Relaxed structures: Pnma CaMnO3(001) on R-3m NaN3(01-12)

1 cell of CaMnO3(001) on 2 of NaN3(01-12), with [100] along [01-1-1]; the film is strained by +3.8% and −4.1% in the plane and +0.8% along its normal. The learned potential PET-MAD placed the film on the substrate, for up to three pairs of terminations. DFT then relaxed up to 6 Å on each side of the interface, with the rest of the substrate held and the rest of the film rigid, and the same atoms of each slab alone.

The interface (18 Ca, 18 Mn, 42 N, 14 Na and 54 O atoms), relaxed in r2SCAN+rVV10:
146
Lattice="0 5.4821 0 -7.1029 0 0 0 0 56" pbc="T T F"
N -5.342 2.361 6.522
N -1.79 2.361 6.522
N -5.337 1.232 6.815
N -1.785 1.232 6.815
Na -3.562 3.949 6.857
Na -0.01 3.949 6.857
N -5.333 0.092 7.11
N -1.782 0.092 7.11
N -3.562 3.57 9.298
N -0.011 3.57 9.298
Na -5.331 5.209 9.633
Na -1.78 5.209 9.633
N -3.556 2.465 9.681
N -0.004 2.465 9.681
N -7.1 1.359 10.069
N -3.549 1.359 10.069
N -5.327 4.715 12.074
N -1.776 4.715 12.074
Na -3.551 0.881 12.515
Na 0 0.881 12.515
N -5.327 3.622 12.515
N -1.776 3.622 12.515
N -5.327 2.528 12.956
N -1.776 2.528 12.956
N -3.551 0.383 14.926
N 0 0.383 14.926
Na -5.327 2.031 15.367
Na -1.776 2.031 15.367
N -3.551 4.772 15.367
N 0 4.772 15.367
N -3.551 3.679 15.808
N 0 3.679 15.808
N -5.327 1.534 17.779
N -1.776 1.534 17.779
N -5.327 0.44 18.219
N -1.776 0.44 18.219
Na -3.552 3.181 18.219
Na 0 3.181 18.219
N -5.327 4.829 18.66
N -1.776 4.829 18.66
N -7.09 2.603 20.612
N -3.549 2.604 20.613
N -7.099 1.534 21.095
N -3.537 1.534 21.094
Na -5.318 4.276 21.091
Na -1.766 4.266 21.065
N -3.524 0.464 21.575
N -0.007 0.463 21.576
N -1.758 3.64 23.42
N -5.309 3.601 23.466
N -5.309 2.531 23.936
N -1.758 2.64 24.027
Na -3.508 5.302 23.961
Na -0.006 5.3 23.964
N -5.311 1.456 24.415
N -1.76 1.632 24.633
O -3.422 5.006 26.189
O -0.073 5.004 26.192
O -5.297 3.24 26.794
Ca -5.3 0.752 26.88
Ca -1.747 0.881 27.085
Mn -7.036 3.633 27.247
Mn -3.56 3.634 27.243
O -1.747 3.295 27.389
O -6.875 1.753 28.252
O -3.721 1.752 28.252
O -6.767 4.483 28.766
O -3.83 4.484 28.763
O -1.746 0.442 29.353
Mn -7.074 0.635 29.761
Mn -3.523 0.633 29.755
Ca -5.298 3.024 29.753
Ca -1.746 3.576 29.822
O -5.298 0.72 30.167
O -3.23 2.143 30.884
O -0.263 2.146 30.88
O -3.246 4.884 31.282
O -0.244 4.888 31.292
O -5.293 3.438 32.004
Ca -5.281 0.379 32.439
Ca -1.758 0.818 32.354
Mn -7.071 3.339 32.398
Mn -3.52 3.34 32.396
O -1.745 3.243 32.785
O -6.799 1.772 33.521
O -3.773 1.804 33.536
O -6.802 4.512 33.914
O -3.77 4.545 33.898
O -1.745 0.508 34.647
Mn -7.071 0.598 35.04
Mn -3.519 0.598 35.041
Ca -5.281 3.119 34.998
Ca -1.757 3.558 35.081
O -5.293 0.69 35.429
O -3.269 2.135 36.18
O -0.237 2.167 36.165
O -3.266 4.874 36.54
O -0.24 4.907 36.556
O -5.293 3.438 37.29
Ca -1.758 0.818 37.64
Ca -5.281 0.379 37.725
Mn -7.071 3.339 37.684
Mn -3.52 3.34 37.682
O -1.745 3.243 38.072
O -6.799 1.772 38.808
O -3.773 1.804 38.823
O -6.802 4.512 39.2
O -3.77 4.545 39.185
O -1.745 0.508 39.934
Mn -7.071 0.598 40.327
Mn -3.519 0.598 40.328
Ca -5.281 3.119 40.284
Ca -1.757 3.558 40.368
O -5.293 0.69 40.716
O -3.269 2.135 41.467
O -0.237 2.167 41.451
O -3.266 4.874 41.826
O -0.24 4.907 41.842
O -5.293 3.438 42.577
Ca -1.758 0.818 42.927
Ca -5.281 0.379 43.012
Mn -7.071 3.339 42.971
Mn -3.52 3.34 42.969
O -1.745 3.243 43.358
O -6.798 1.797 44.1
O -3.79 1.803 44.109
O -6.795 4.554 44.476
O -3.792 4.562 44.473
O -1.742 0.505 45.209
Mn -7.071 0.607 45.632
Mn -3.515 0.608 45.641
Ca -5.293 3.19 45.615
Ca -1.743 3.65 45.612
O -5.294 0.778 46.066
O -3.242 2.243 46.625
O -0.241 2.241 46.621
O -3.299 4.91 47.154
O -0.184 4.906 47.157
Mn -3.453 3.062 48.21
Mn -0.032 3.066 48.205
O -5.292 3.586 48.203
Ca -5.292 0.422 48.375
Ca -1.74 0.457 48.601
O -1.744 3.603 48.788
O -6.998 1.657 49.231
O -3.585 1.653 49.234

The strained slab of Pnma CaMnO3(001) alone (18 Ca, 18 Mn and 54 O atoms), relaxed in r2SCAN+rVV10:
90
Lattice="0 5.4821 0 -7.1029 0 0 0 0 38.4" pbc="T T F"
O -7.09 4.943 7.813
O -3.389 4.946 7.811
O -5.241 3.055 8.347
Ca -5.24 0.605 8.62
Ca -1.689 0.736 8.765
Mn -6.975 3.541 8.788
Mn -3.509 3.545 8.786
O -1.693 3.146 8.871
O -6.851 1.61 9.912
O -3.633 1.611 9.916
O -6.709 4.328 10.349
O -3.787 4.333 10.344
O -1.693 0.241 10.98
Mn -7.022 0.46 11.392
Mn -3.469 0.46 11.387
Ca -5.245 2.873 11.368
Ca -1.695 3.37 11.395
O -5.246 0.553 11.784
O -3.168 1.96 12.515
O -0.223 1.961 12.51
O -3.199 4.693 12.894
O -0.19 4.693 12.904
O -5.243 3.253 13.628
Ca -1.707 0.633 13.978
Mn -7.021 3.155 14.022
Mn -3.469 3.155 14.02
Ca -5.231 0.194 14.063
O -1.695 3.058 14.409
O -6.749 1.587 15.145
O -3.723 1.619 15.161
O -6.752 4.327 15.537
O -3.72 4.36 15.522
O -1.694 0.323 16.271
Ca -5.231 2.934 16.622
Mn -7.021 0.413 16.664
Mn -3.469 0.413 16.665
Ca -1.707 3.373 16.705
O -5.242 0.505 17.053
O -3.219 1.95 17.804
O -0.186 1.982 17.789
O -3.216 4.689 18.163
O -0.189 4.722 18.18
O -5.243 3.253 18.914
Ca -5.231 0.194 19.349
Ca -1.707 0.633 19.264
Mn -7.021 3.155 19.308
Mn -3.469 3.155 19.306
O -1.695 3.058 19.695
O -6.749 1.587 20.431
O -3.723 1.619 20.447
O -6.752 4.327 20.824
O -3.72 4.36 20.809
O -1.694 0.323 21.558
Ca -5.231 2.934 21.908
Mn -7.021 0.413 21.951
Mn -3.469 0.413 21.952
Ca -1.707 3.373 21.992
O -5.242 0.505 22.34
O -3.219 1.95 23.091
O -0.186 1.982 23.075
O -3.216 4.689 23.45
O -0.189 4.722 23.466
O -5.243 3.253 24.201
Ca -5.231 0.194 24.636
Ca -1.707 0.633 24.551
Mn -7.021 3.155 24.595
Mn -3.469 3.155 24.593
O -1.695 3.058 24.982
O -6.747 1.612 25.724
O -3.739 1.618 25.733
O -6.744 4.37 26.099
O -3.741 4.377 26.096
O -1.692 0.32 26.833
Ca -5.242 3.005 27.238
Ca -1.692 3.465 27.236
Mn -7.021 0.422 27.256
Mn -3.465 0.423 27.265
O -5.244 0.593 27.689
O -3.192 2.058 28.249
O -0.19 2.056 28.244
O -3.248 4.725 28.778
O -0.134 4.721 28.781
Mn -7.085 2.881 29.829
Mn -3.403 2.877 29.834
O -5.242 3.401 29.827
Ca -5.242 0.238 29.999
Ca -1.69 0.273 30.225
O -1.693 3.418 30.412
O -6.948 1.472 30.855
O -3.535 1.468 30.858
